Relaxed structures: amorphous La42Nb32Zr26 oxide

A learned potential made each cell by melting and quenching, and DFT then relaxed it at 0 K.

A cell of the glass, with its volume free (La15Nb11O68Zr9), relaxed in r2SCAN+rVV10:
103
Lattice="11.4916 0 0 0 11.4916 0 0 0 11.4916" pbc="T T T"
O 3.149 4.518 0.201
O 3.536 1.566 0.397
O 9.775 3.138 0.368
O 7.637 1.347 0.54
Zr 11.154 10.642 0.593
O 1.601 11.336 0.805
O 5.919 8.042 0.865
La 5.08 5.688 0.967
O 0.923 2.758 1.241
O 7.537 5.253 1.303
O 10.137 6.747 1.303
O 5.783 10.828 1.269
Nb 8.339 7.053 1.398
Nb 4.639 9.342 1.382
O 9.632 11.381 1.61
La 1.255 5.304 1.65
Nb 2.035 1.393 1.786
La 5.657 1.694 1.773
Zr 9.155 1.916 1.798
O 3.281 7.934 2.075
O 8.189 8.692 2.243
O 0.181 9.74 2.418
O 3.24 10.517 2.701
O 3.492 1.95 2.931
O 7.715 2.777 2.9
O 5.332 3.841 2.982
O 6.101 6.451 3.096
O 0.624 7.209 3.055
O 3.567 5.664 3.19
Zr 1.894 8.985 3.205
O 1.177 0.892 3.395
Zr 7.139 4.647 3.447
O 10.743 4.838 3.442
O 5.259 8.886 3.492
O 10.143 1.695 3.572
O 1.688 4.071 3.633
O 8.592 6.38 3.579
Nb 10.545 6.588 3.875
O 5.198 0.505 4.046
Nb 4.401 7.227 4.002
Zr 3.562 3.757 4.132
La 10.493 10.96 4.097
O 8.044 10.864 4.203
Zr 3.105 0.324 4.42
La 7.373 8.305 4.481
O 2.732 7.828 4.791
La 0.051 2.966 4.853
O 9.836 8.505 4.86
O 1.622 10.303 4.867
Nb 6.581 11.45 5.142
O 2.553 2.138 5.267
O 7.019 4.266 5.433
O 5.345 6.933 5.565
O 11.213 6.573 5.65
O 3.771 4.436 6.048
O 6.297 9.997 6.202
O 9.69 4.313 6.399
O 3.552 11.378 6.373
O 6.739 1.276 6.456
O 9.637 1.554 6.498
Zr 8.106 2.901 6.529
La 1.97 6.118 6.55
Nb 10.766 8.391 6.633
O 11.003 10.301 6.582
O 0.872 3.83 7.035
Zr 1.894 10.291 6.95
O 1.125 8.37 7.176
La 2.802 2.402 7.523
La 5.607 5.302 7.459
Nb 10.666 4.539 7.984
O 9.692 8.184 8.033
O 1.295 0.331 8.056
O 7.301 3.501 8.18
O 0.199 6.088 8.235
O 3.38 6.869 8.159
O 6.624 7.335 8.162
La 5.928 11.188 8.412
La 10.202 0.384 8.455
O 3.139 9.721 8.6
O 4.138 3.947 8.9
O 10.565 2.834 8.974
O 8.021 0.076 9.29
O 4.324 1.241 9.26
O 9.432 5.213 9.277
Nb 3.126 8.051 9.605
O 1.974 2.542 9.945
Nb 6.509 7.521 9.948
O 6.272 9.465 9.948
La 2.56 0.039 10.182
La 10.663 7.09 10.198
O 6.487 5.619 10.265
O 4.578 7.19 10.435
O 1.531 7.764 10.413
La 7.83 3.708 10.491
Nb 3.823 3.159 10.568
O 11.231 0.741 10.708
Zr 0.065 2.955 10.777
O 10.274 9.492 10.817
O 0.298 4.915 11.03
O 8.219 7.615 11.008
O 3.644 9.533 11.275
O 5.546 3.324 11.414
La 7.837 10.462 11.484

A cell of the glass, with its volume free (La15Nb11O68Zr9), relaxed in r2SCAN+rVV10:
103
Lattice="11.421 0 0 0 11.421 0 0 0 11.421" pbc="T T T"
O 5.318 6.273 0.05
O 7.931 4.281 0.096
O 0.267 8.834 0.079
Nb 9.395 3.207 0.191
La 5.292 3.728 0.179
O 9.769 10.767 0.178
O 1.829 6.465 0.315
Nb 0.277 10.805 0.353
La 4.221 10.45 0.677
Zr 3.644 6.917 1.032
La 7.69 0.305 1.066
La 1.54 3.618 1.124
La 7.884 6.485 1.201
Zr 11.399 7.068 1.259
O 5.631 1.822 1.533
O 9.244 2.033 1.637
O 3.537 4.737 1.73
O 3.368 8.768 1.867
O 9.649 7.77 2.058
O 0.7 10.662 2.154
O 3.299 0.646 2.394
O 5.989 4.789 2.411
O 0.295 5.329 2.44
O 0.616 2.194 2.586
O 6.587 8.062 2.592
O 5.748 10.952 2.63
O 8.688 4.445 2.725
O 8.299 10.368 2.809
Nb 4.876 1.377 3.192
O 4.024 6.733 3.178
O 0.74 7.755 3.344
Zr 1.495 0.64 3.508
Nb 4.122 4.932 3.619
Nb 6.722 9.536 3.623
La 10.196 9.383 3.734
O 6.709 2.402 3.792
Nb 7.202 4.317 3.776
O 3.801 2.865 3.939
La 10.107 2.244 3.986
O 11.095 0.136 4.305
La 2.929 8.566 4.254
Zr 0.462 5.945 4.354
O 2.461 5.066 4.732
O 7.82 5.968 4.74
O 5.497 4.895 4.901
O 5.267 9.331 4.907
O 2.426 10.787 4.912
O 5.258 0.743 4.999
O 10.681 4.369 5.067
O 1.173 2.012 5.159
O 10.121 6.858 5.151
O 7.882 9.163 5.187
O 8.508 0.443 5.274
O 8.312 3.417 5.432
Zr 6.995 1.576 5.726
Nb 9.134 5.187 5.933
Zr 2.522 3.113 6.115
O 1.165 7.087 6.113
O 3.988 7.454 6.174
O 10.611 9.639 6.174
La 6.35 7.538 6.38
La 0.723 0.059 6.617
La 4.268 10.802 6.795
Zr 10.648 7.777 6.944
Zr 8.631 10.442 6.905
Zr 2.797 6.103 7.041
O 4.071 4.41 7.071
O 2.99 1.511 7.183
O 6.303 2.667 7.241
O 7.443 5.337 7.168
O 6.727 11.365 7.249
O 1.472 4.354 7.251
O 9.897 0.576 7.423
O 10.06 5.709 7.509
O 8.812 8.455 7.657
Nb 5.886 4.381 7.768
O 2.279 10.15 7.799
O 0.33 1.734 8.536
O 5.363 6.435 8.452
O 5.886 9.01 8.474
O 11.294 7.709 8.837
O 2.291 6.508 8.862
O 8.492 10.8 9.087
O 4.575 11.397 9.218
Nb 10.352 0.738 9.298
La 0.234 5.383 9.284
O 11.288 10.516 9.437
Nb 6.469 11.225 9.402
O 5.954 4.048 9.5
La 2.462 1.28 9.562
La 1.898 8.772 9.574
Nb 5.688 7.659 9.828
La 9.497 8.721 10.119
O 9.186 2.059 10.164
O 6.697 1.3 10.364
O 7.434 7.553 10.493
O 4.079 8.358 10.718
O 3.125 2.894 10.96
O 6.45 10.16 11.017
O 2.171 10.754 11.019
O 0.268 1.166 11.072
O 11.049 3.989 11.181
O 10.161 6.52 11.195

A cell of the glass, with its volume free (La13Nb11O65Zr9), relaxed in r2SCAN+rVV10:
98
Lattice="11.2529 0 0 0 11.2529 0 0 0 11.2529" pbc="T T T"
O 9.596 4.697 0.098
O 9.081 10.771 0.056
O 3.688 10.954 0.097
O 5.327 2.152 0.491
O 3.981 4.492 0.777
O 6.315 9.607 0.818
Nb 5.827 3.908 0.942
O 10.704 9.065 1.025
Nb 10.677 11.193 1.043
La 7.351 0.803 1.078
O 7.079 5.617 1.181
O 2.432 8.434 1.204
Zr 4.251 9.503 1.203
Nb 11.026 4.985 1.539
O 7.55 3.042 1.624
O 1.284 3.988 1.649
O 10.07 1.412 1.957
La 8.29 8.3 2.065
O 2.98 1.843 2.348
O 0.01 6.662 2.361
Zr 0.866 8.672 2.463
O 0.652 10.753 2.529
O 5.688 4.217 2.886
O 9.936 4.225 2.86
O 5.783 0.76 3.018
Zr 7.837 4.58 3.036
O 3.676 10.19 3.022
O 8.484 10.619 3.047
O 2.63 6.471 3.121
La 3.361 4.157 3.299
Nb 3.969 0.781 3.496
O 8.438 6.422 3.468
O 6.647 8.647 3.774
O 10.243 8.716 3.766
La 0.307 1.591 3.871
O 1.665 8.767 4.421
O 1.526 3.41 4.566
O 2.322 0.388 4.74
Nb 9.177 10.045 4.685
O 4.354 2.185 4.795
O 7.774 3.69 4.86
Nb 2.892 7 4.855
O 4.248 8.442 4.865
La 10.197 6.611 4.962
La 6.648 1.665 5.129
O 10.291 0.096 5.24
O 4.149 5.724 5.24
Nb 6.076 9.141 5.382
Nb 2.893 9.914 5.458
O 4.734 10.755 5.497
O 7.386 10.649 5.694
O 1.337 6.154 5.769
O 10.375 4.128 5.907
O 8.721 8.502 5.861
Zr 1.228 4.036 6.445
O 8.41 5.775 6.494
O 8.474 1.954 6.729
Nb 8.715 3.826 6.712
O 6.259 7.84 6.713
O 2.732 8.158 6.73
O 3.128 3.968 6.959
La 3.452 1.668 7.071
O 0.935 2.139 7.148
O 2.472 10.624 7.106
O 10.637 7.695 7.433
O 5.869 1.438 7.485
La 4.881 5.708 7.544
O 6.65 3.981 7.605
Zr 8.35 7.424 7.6
Zr 1.316 7.183 7.831
La 7.969 0.03 8.147
O 0.591 5.215 8.166
O 9.294 3.861 8.586
O 10.334 11.05 8.66
O 3.088 6.327 8.824
O 8.196 9.066 8.842
Zr 0.435 1.202 8.893
Nb 6.136 2.701 8.951
O 5.685 10.052 9
O 6.713 6.791 9.112
O 2.396 0.86 9.159
O 4.315 2.821 9.228
La 3.312 9.842 9.197
O 9.44 6.384 9.259
O 1.374 8.408 9.439
Nb 10.743 4.673 9.619
O 7.307 1.517 9.836
O 0.36 3.018 9.91
La 10.314 8.845 9.916
Zr 6.47 8.673 10.157
O 6.476 4.259 10.304
Zr 7.91 5.771 10.548
O 4.514 8.171 10.763
O 0.537 5.777 10.898
O 0.6 0.511 10.992
La 2.795 6.454 11.098
O 8.168 7.734 11.133
La 2.96 2.036 11.173

A cell of the glass, with its volume free (La15Nb11O68Zr9), relaxed in r2SCAN+rVV10:
103
Lattice="11.52 0 0 0 11.52 0 0 0 11.52" pbc="T T T"
O 10.472 2.273 0.057
O 2.43 0.918 0.292
O 3.704 3.27 0.262
O 8.733 5.886 0.535
Nb 5.473 9.272 0.514
O 1.586 6.791 0.618
Zr 7.012 2.02 0.842
O 1.485 10.119 1.105
La 9.077 10.603 1.22
O 8.37 3.524 1.256
La 10.858 6.836 1.293
O 7.131 9.244 1.357
O 5.09 1.55 1.464
O 11.146 4.295 1.545
Nb 7.133 5.434 1.458
O 5.894 6.775 1.981
O 6.125 3.86 2.061
O 3.103 4.892 2.131
O 10.382 8.915 2.101
La 3.223 7.25 2.169
O 4.567 9.289 2.191
O 10.863 0.083 2.305
Nb 4.136 3.346 2.262
La 3.398 11.413 2.301
O 7.955 1.023 2.525
La 10.548 2.324 2.701
Zr 0.408 9.87 2.938
O 2.94 2.14 3.052
O 7.967 5.74 3.248
O 1.728 8.364 3.453
O 11.172 6.474 3.602
La 6.665 8.071 3.809
O 5.409 0.351 3.893
O 8.017 10.095 3.909
O 1.688 11.299 3.995
Nb 7.187 0.271 4.114
O 4.708 3.664 4.154
O 9.535 3.677 4.594
Zr 9.807 5.743 4.68
La 6.817 4.092 4.765
O 11.243 1.616 4.861
O 11.207 9.677 4.952
O 4.82 8.991 5.087
O 7.741 1.81 5.18
O 8.71 7.427 5.358
La 3.531 2.14 5.476
O 6.295 6.313 5.638
La 1.122 7.568 5.713
Zr 0.613 11.408 5.719
O 7.199 11.105 6.127
Zr 9.799 2.218 6.153
O 11.043 5.909 6.207
La 9.182 9.666 6.179
O 2.189 9.758 6.348
O 3.072 6.385 6.376
O 4.587 0.152 6.488
Nb 4.032 9.867 6.479
O 10.201 0.249 6.699
O 1.811 1.071 6.776
O 5.677 2.694 6.76
O 8.324 4.938 6.842
O 2.578 3.698 6.929
Nb 7.552 6.726 6.947
Nb 6.526 1.037 7.127
O 7.123 8.658 7.103
O 10.926 2.876 7.658
O 8.105 1.897 7.797
Nb 2.855 5.363 7.898
O 11.286 9.409 7.925
O 4.605 9.141 8.129
O 1.294 6.697 8.184
O 9.333 7.505 8.206
Zr 1.527 2.339 8.334
O 4.718 5.085 8.423
La 10.749 5.268 8.381
O 6.807 6.389 8.65
O 6.13 0.146 8.723
Zr 6.562 9.658 8.741
La 6.774 3.911 8.859
O 8.601 10.146 8.945
O 1.44 4.226 9.102
O 3.32 1.917 9.168
Nb 10.128 8.923 9.209
La 9.67 1.101 9.556
O 0.566 1.203 9.732
O 8.996 3.753 9.788
O 3.167 6.102 9.891
O 2.049 10.35 9.864
Zr 5.187 6.587 10.002
La 1.871 8.005 10.088
O 6.343 8.48 10.313
O 11.015 7.988 10.542
O 6.076 2.436 10.573
O 11.062 5.26 10.718
O 10.69 10.657 10.719
Zr 4.235 1.518 10.83
Nb 1.08 11.274 11.026
O 6.148 5.357 11.161
O 8.105 0.73 11.324
O 4.181 7.887 11.44
O 4.936 10.923 11.393
Nb 9.829 4.023 11.498
La 1.783 4.53 11.473

A cell of the glass, with its volume free (La15Nb11O68Zr9), relaxed in r2SCAN+rVV10:
103
Lattice="11.3827 0 0 0 11.3827 0 0 0 11.3827" pbc="T T T"
O 9.064 0.678 0.082
O 4.33 11.075 0.278
O 11.062 9.159 0.359
O 10.216 3.974 0.568
O 7.475 2.87 0.835
O 6.708 9.665 0.787
Nb 9.2 2.328 0.879
O 1.666 4.688 1.016
Zr 8.951 5.715 1.199
O 10.944 6.387 1.177
O 5.38 7.059 1.181
La 2.865 2.477 1.299
O 3.375 8.824 1.308
O 1.632 0.152 1.531
O 8.588 7.739 1.491
La 6.22 0.686 1.605
O 4.586 4.056 1.888
Nb 3.203 10.636 1.863
La 3.128 6.576 2.084
Zr 6.617 8.131 2.221
O 7.17 5.319 2.324
Zr 10.78 8.231 2.337
Nb 0.253 4.531 2.371
O 4.146 0.914 2.502
O 0.765 2.753 2.641
O 9.474 1.966 2.66
O 10.081 10.088 2.682
O 9.813 4.885 2.932
O 1.341 8.137 2.986
Nb 5.859 4.392 3.292
O 7.585 0.325 3.449
La 0.085 0.502 3.391
O 5.853 9.751 3.378
O 6.567 2.702 3.562
O 1.285 5.415 3.587
O 3.044 10.278 3.761
O 4.326 5.509 3.881
O 9.871 7.661 4.016
O 6.958 7.437 4.145
O 3.89 7.953 4.349
La 8.533 9.732 4.417
Nb 8.231 1.802 4.528
Nb 1.893 8.775 4.763
La 8.813 5.736 4.91
O 0.389 9.832 4.982
O 9.613 0.548 5.079
O 9.147 3.343 5.123
O 6.426 4.966 5.128
Zr 4.851 10.05 5.114
Zr 5.243 6.791 5.294
O 1.373 0.886 5.373
O 3.253 3.128 5.587
O 4.304 0.528 5.864
La 1.901 5.04 5.894
O 1.47 7.362 5.895
O 7.121 1.814 6.089
O 3.087 9.575 6.182
O 10.901 5.298 6.306
O 6.84 10.626 6.343
Nb 2.805 1.513 6.391
O 5.656 8.477 6.408
O 9.249 9.399 6.646
O 4.209 5.75 6.774
La 5.633 3.55 7.024
La 10.967 11.07 6.971
O 8.24 6.997 7.083
La 10.795 7.451 7.409
O 0.807 2.23 7.458
La 9.992 3.511 7.526
Zr 7.386 8.852 7.557
Nb 7.395 0.582 7.701
O 9.147 1.172 7.834
O 7.798 4.256 7.787
O 0.922 9.345 7.932
O 3.794 2.465 8.07
O 2.407 0.38 8.151
Zr 2.954 9.745 8.177
O 2.084 5.231 8.383
O 6.217 1.635 8.692
O 3.818 7.87 8.693
Nb 3.751 6.016 8.8
Zr 7.887 5.935 8.874
O 7.605 10.473 8.888
O 5.56 5.18 8.961
O 9.911 5.676 8.964
O 4.675 10.599 8.963
O 10.048 8.957 9.247
Nb 0.953 1.575 9.271
O 7.012 7.85 9.314
O 0.049 11.373 9.537
Zr 4.277 1.163 9.567
O 11.14 2.924 9.737
O 0.794 7.366 9.721
Nb 0.481 9.161 10.037
O 2.318 9.665 10.173
La 0.519 5.201 10.363
O 2.386 1.862 10.455
O 3.626 5.856 10.678
La 4.83 8.899 10.776
O 7.875 5.458 10.905
La 8.757 9.744 10.979
O 4.911 2.296 11.127
La 5.725 4.515 11.258

A cell of the glass, with its volume free (La13Nb11O65Zr9), relaxed in r2SCAN+rVV10:
98
Lattice="11.2444 0 0 0 11.2444 0 0 0 11.2444" pbc="T T T"
O 2.353 7.94 0.06
Nb 2.716 4.408 0.17
Nb 4.297 1.288 0.318
La 6.107 5.064 0.346
Nb 4.021 8.621 0.275
Zr 0.431 0.037 0.482
O 1.604 3.024 0.667
O 7.076 8.981 0.659
O 5.983 1.016 0.761
O 10.889 6.726 0.753
O 4.076 10.336 1.074
O 9.646 11.223 1.216
La 9.601 8.789 1.327
O 4.842 7.402 1.382
O 7.609 6.485 1.568
O 10.431 2.81 1.679
O 2.769 5.32 1.741
La 9.462 4.966 1.868
O 3.493 1.366 2.033
O 0.567 9.569 1.957
O 7.969 2.055 2.196
O 0.784 0.868 2.419
O 5.437 4.214 2.418
Zr 6.606 7.918 2.518
La 1.205 7.146 2.61
Zr 0.999 3.047 2.737
Zr 9.675 1.276 2.849
Nb 4.125 11.109 3.089
O 0.232 4.846 3.169
O 10.178 7.425 3.23
O 2.848 9.318 3.349
O 5.372 9.503 3.426
Zr 4.109 4.919 3.735
O 8.009 8.938 3.652
Zr 1.074 10.513 3.791
O 5.538 0.762 3.851
O 8.542 4.488 3.946
O 5.605 6.794 3.921
O 10.222 10.681 3.914
O 2.646 3.447 3.983
La 6.82 2.955 4.106
O 2.949 6.583 4.201
O 2.861 0.348 4.385
O 10.942 2.27 4.374
Zr 4.121 8.168 4.533
O 8.527 1.23 4.69
Zr 9.67 8.473 4.839
O 0.588 8.775 4.934
La 6.888 10.561 5.218
O 5.228 4.44 5.266
La 10.197 4.666 5.554
O 0.667 0.204 5.748
Nb 10.102 0.715 5.748
O 0.59 6.345 5.94
O 8.882 7.009 5.857
O 5.668 8.541 5.928
La 2.231 2.256 6.012
O 6.362 1.632 6.279
La 6.724 6.176 6.324
O 3.113 8.54 6.301
O 9.203 10.246 6.258
Nb 1.268 7.874 6.578
O 0.497 3.425 6.861
O 8.028 4.226 6.903
O 3.883 1.256 7.472
O 9.844 1.384 7.451
O 4.614 6.602 7.635
O 5.905 10.586 7.569
O 3.161 3.948 7.844
O 0.034 8.615 7.755
Zr 4.827 8.702 7.785
Nb 5.797 1.169 7.911
O 1.341 0.939 8.224
O 2 6.894 8.205
O 6.832 8.176 8.281
Nb 3.325 5.577 8.564
O 3.084 9.701 8.608
La 10.128 10.538 8.69
Nb 7.993 4.107 8.81
Nb 2.889 0.241 8.906
O 7.032 2.3 8.929
La 0.257 3.001 9.04
O 9.802 4.593 9.014
O 6.811 5.446 9.052
O 7.868 10.691 9.626
O 4.687 0.7 9.704
La 0.283 7.284 9.936
O 1.611 4.993 9.97
O 5.11 8.673 9.971
Nb 7.329 8.935 9.96
O 9.029 8.224 10.074
O 10.623 1.103 10.282
O 4.092 5.589 10.311
O 0.029 9.665 10.586
O 2.356 0.529 10.763
O 7.972 3.845 10.94
La 8.177 1.487 11.198
O 4.235 3.174 11.158
